Relaxed crystal structures

CaCu2F9 (P321), relaxed in r2SCAN:
{"group": "P321", "cell": {"a": 4.91, "c": 7.192}, "sites": [["Ca", "1a", 0, 0, 0], ["Cu", "2d", "1/3", "2/3", 0.3521], ["F", "3f", 0.6366, 0, 0.5], ["F", "6g", 0.0352, 0.365, 0.2032]]}

CuMnF6 (P-1), relaxed in r2SCAN:
{"group": "P-1", "cell": {"a": 5.284, "b": 5.324, "c": 5.145, "alpha": 56.26, "beta": 56.42, "gamma": 53.79}, "sites": [["Cu", "1a", 0, 0, 0], ["Mn", "1h", 0.5, 0.5, 0.5], ["F", "2i", 0.7397, 0.129, 0.3886], ["F", "2i", 0.3916, 0.7441, 0.122], ["F", "2i", 0.1402, 0.4113, 0.7211]]}

Tl4Cu3F12 (Immm), relaxed in r2SCAN:
{"group": "Immm", "cell": {"a": 7.863, "b": 8.494, "c": 8.802}, "sites": [["Tl", "8k", 0.25, 0.25, 0.25], ["Cu", "2a", 0, 0, 0], ["Cu", "2b", 0, 0.5, 0.5], ["Cu", "2c", 0.5, 0.5, 0], ["F", "4e", 0.2549, 0, 0], ["F", "4f", 0.2772, 0.5, 0], ["F", "4g", 0, 0.2179, 0], ["F", "4h", 0, 0.2122, 0.5], ["F", "4i", 0, 0, 0.2178], ["F", "4j", 0.5, 0, 0.2052]]}

Tl4Cu3F12 (R-3), relaxed in r2SCAN:
{"group": "R-3", "cell": {"a": 11.955, "c": 7.112}, "sites": [["Tl", "3a", 0, 0, 0], ["Tl", "9d", 0.5, 0, 0.5], ["Cu", "9e", 0.5, 0, 0], ["F", "18f", 0.8243, 0.9143, 0.1695], ["F", "18f", 0.7528, 0.7345, 0.5181]]}

BaCuF4 (R-3), relaxed in r2SCAN:
{"group": "R-3", "cell": {"a": 11.701, "c": 7.267}, "sites": [["Ba", "9d", 0.5, 0, 0.5], ["Cu", "9e", 0.5, 0, 0], ["F", "18f", 0.8042, 0.8945, 0.1587], ["F", "18f", 0.741, 0.7398, 0.5399]]}

CuIrF6 (P-1), relaxed in r2SCAN:
{"group": "P-1", "cell": {"a": 5.384, "b": 5.516, "c": 5.358, "alpha": 54.8, "beta": 54.99, "gamma": 52.8}, "sites": [["Cu", "1a", 0, 0, 0], ["Ir", "1h", 0.5, 0.5, 0.5], ["F", "2i", 0.749, 0.1099, 0.3996], ["F", "2i", 0.3995, 0.7538, 0.0938], ["F", "2i", 0.1082, 0.4194, 0.7339]]}

CuCoF6 (R-3), relaxed in r2SCAN:
{"group": "R-3", "cell": {"a": 4.755, "c": 12.963}, "sites": [["Cu", "3a", 0, 0, 0], ["Co", "3b", 0, 0, 0.5], ["F", "18f", 0.9914, 0.3561, 0.7515]]}

CuRhF6 (R-3), relaxed in HSE06:
{"group": "R-3", "cell": {"a": 4.926, "c": 13.306}, "sites": [["Cu", "3a", 0, 0, 0], ["Rh", "3b", 0, 0, 0.5], ["F", "18f", 0.0052, 0.3633, 0.7489]]}

CuNiF6 (P-1), relaxed in r2SCAN:
{"group": "P-1", "cell": {"a": 5.149, "b": 5.155, "c": 5.106, "alpha": 55.61, "beta": 56.07, "gamma": 55.94}, "sites": [["Cu", "1a", 0, 0, 0], ["Ni", "1h", 0.5, 0.5, 0.5], ["F", "2i", 0.7447, 0.1242, 0.3863], ["F", "2i", 0.3919, 0.7403, 0.1248], ["F", "2i", 0.1269, 0.3847, 0.7421]]}
